Relaxed structures from a DFT study of a free-standing (010) film of 2 cation layers cut from polar orthorhombic (Pca21) ZrO2; polar axis c, bare

They can include metastable forms, forms that only their symmetry keeps from distorting, and reference structures, such as a clean host or a free molecule. Many lattices were held, and may come from another functional. Learned potentials proposed many of the starting structures, and made any amorphous part.

A film (8 O and 4 Zr atoms), relaxed in r2SCAN+rVV10:
12
Lattice="5.0847 0 0 0 5.2732 0 0 0 18.2" pbc="T T F"
O 2.959 0.869 6.992
O 0.416 1.756 6.992
Zr 1.358 0.369 8.017
Zr 3.9 2.256 8.017
O 2.556 3.868 8.679
O 0.014 4.03 8.679
O 2.556 1.232 9.52
O 0.013 1.393 9.521
Zr 1.358 3.005 10.183
Zr 3.9 4.892 10.182
O 2.958 3.506 11.208
O 0.415 4.392 11.208

A film (8 O and 4 Zr atoms), relaxed in r2SCAN+rVV10:
12
Lattice="5.0847 0 0 0 5.2732 0 0 0 18.3" pbc="T T F"
O 2.626 1.01 7.003
O 1.951 3.647 7.002
Zr 3.185 2.586 8.059
Zr 1.391 5.222 8.058
O 4.873 1.232 8.742
O 4.789 3.868 8.742
O 2.246 1.394 9.558
O 2.331 4.031 9.558
Zr 3.934 0.039 10.242
Zr 0.643 2.676 10.242
O 4.493 1.615 11.298
O 0.084 4.251 11.298
